Relaxed structures: Ba4N2HI

A uniaxial stress strained Ba4N2HI along [0001]. Positive strain is tensile. Indices refer to the conventional cell of the ordered crystal (R-3m). The atoms and the rest of the lattice relaxed, so that the only stress is the imposed one.

Ba4N2HI (R-3m), relaxed in AM05 (SIESTA):
{"group": "R-3m", "cell": {"a": 4.09, "c": 45.591}, "sites": [["Ba", "6c", 0, 0, 0.1066], ["Ba", "6c", 0, 0, 0.3753], ["H", "3a", 0, 0, 0], ["I", "3b", 0, 0, 0.5], ["N", "6c", 0, 0, 0.2589]]}

Ba4N2HI (R-3m), +0.75% uniaxial strain along [0001], relaxed in r2SCAN (our DFT code):
{"group": "R-3m", "cell": {"a": 4.109, "c": 45.991}, "sites": [["Ba", "6c", 0, 0, 0.1064], ["Ba", "6c", 0, 0, 0.3755], ["H", "3a", 0, 0, 0], ["I", "3b", 0, 0, 0.5], ["N", "6c", 0, 0, 0.2589]]}

Ba4N2HI (R-3m), +0.75% uniaxial strain along [0001], relaxed in PBEsol (our DFT code):
{"group": "R-3m", "cell": {"a": 4.042, "c": 45.425}, "sites": [["Ba", "6c", 0, 0, 0.1066], ["Ba", "6c", 0, 0, 0.3751], ["H", "3a", 0, 0, 0], ["I", "3b", 0, 0, 0.5], ["N", "6c", 0, 0, 0.259]]}

Ba4N2HI (R-3m), +0.75% uniaxial strain along [0001], relaxed in AM05 (SIESTA):
{"group": "R-3m", "cell": {"a": 4.084, "c": 45.931}, "sites": [["Ba", "6c", 0, 0, 0.1067], ["Ba", "6c", 0, 0, 0.3756], ["H", "3a", 0, 0, 0], ["I", "3b", 0, 0, 0.5], ["N", "6c", 0, 0, 0.2587]]}

Ba4N2HI (R-3m), +1.5% uniaxial strain along [0001], relaxed in r2SCAN (our DFT code):
{"group": "R-3m", "cell": {"a": 4.103, "c": 46.334}, "sites": [["Ba", "6c", 0, 0, 0.1064], ["Ba", "6c", 0, 0, 0.3758], ["H", "3a", 0, 0, 0], ["I", "3b", 0, 0, 0.5], ["N", "6c", 0, 0, 0.2588]]}

Ba4N2HI (R-3m), +1.5% uniaxial strain along [0001], relaxed in PBEsol (our DFT code):
{"group": "R-3m", "cell": {"a": 4.035, "c": 45.763}, "sites": [["Ba", "6c", 0, 0, 0.1066], ["Ba", "6c", 0, 0, 0.3754], ["H", "3a", 0, 0, 0], ["I", "3b", 0, 0, 0.5], ["N", "6c", 0, 0, 0.2588]]}

Ba4N2HI (R-3m), +1.5% uniaxial strain along [0001], relaxed in AM05 (SIESTA):
{"group": "R-3m", "cell": {"a": 4.078, "c": 46.273}, "sites": [["Ba", "6c", 0, 0, 0.1067], ["Ba", "6c", 0, 0, 0.3759], ["H", "3a", 0, 0, 0], ["I", "3b", 0, 0, 0.5], ["N", "6c", 0, 0, 0.2585]]}

Ba4N2HI (R-3m), +2.25% uniaxial strain along [0001], relaxed in r2SCAN (our DFT code):
{"group": "R-3m", "cell": {"a": 4.096, "c": 46.676}, "sites": [["Ba", "6c", 0, 0, 0.1065], ["Ba", "6c", 0, 0, 0.3761], ["H", "3a", 0, 0, 0], ["I", "3b", 0, 0, 0.5], ["N", "6c", 0, 0, 0.2586]]}

Ba4N2HI (R-3m), +2.25% uniaxial strain along [0001], relaxed in PBEsol (our DFT code):
{"group": "R-3m", "cell": {"a": 4.028, "c": 46.101}, "sites": [["Ba", "6c", 0, 0, 0.1067], ["Ba", "6c", 0, 0, 0.3757], ["H", "3a", 0, 0, 0], ["I", "3b", 0, 0, 0.5], ["N", "6c", 0, 0, 0.2587]]}

Ba4N2HI (R-3m), +2.25% uniaxial strain along [0001], relaxed in AM05 (SIESTA):
{"group": "R-3m", "cell": {"a": 4.072, "c": 46.615}, "sites": [["Ba", "6c", 0, 0, 0.1068], ["Ba", "6c", 0, 0, 0.3762], ["H", "3a", 0, 0, 0], ["I", "3b", 0, 0, 0.5], ["N", "6c", 0, 0, 0.2584]]}

Ba4N2HI (R-3m), +2.25% uniaxial strain along [0001], other dimensions held, relaxed in r2SCAN (our DFT code):
{"group": "R-3m", "cell": {"a": 4.116, "c": 46.676}, "sites": [["Ba", "6c", 0, 0, 0.1065], ["Ba", "6c", 0, 0, 0.3762], ["H", "3a", 0, 0, 0], ["I", "3b", 0, 0, 0.5], ["N", "6c", 0, 0, 0.2585]]}

Ba4N2HI (R-3m), +2.25% uniaxial strain along [0001], other dimensions held, relaxed in PBEsol (our DFT code):
{"group": "R-3m", "cell": {"a": 4.049, "c": 46.101}, "sites": [["Ba", "6c", 0, 0, 0.1067], ["Ba", "6c", 0, 0, 0.3758], ["H", "3a", 0, 0, 0], ["I", "3b", 0, 0, 0.5], ["N", "6c", 0, 0, 0.2586]]}

Ba4N2HI (R-3m), +2.25% uniaxial strain along [0001], other dimensions held, relaxed in AM05 (SIESTA):
{"group": "R-3m", "cell": {"a": 4.09, "c": 46.615}, "sites": [["Ba", "6c", 0, 0, 0.1068], ["Ba", "6c", 0, 0, 0.3763], ["H", "3a", 0, 0, 0], ["I", "3b", 0, 0, 0.5], ["N", "6c", 0, 0, 0.2583]]}
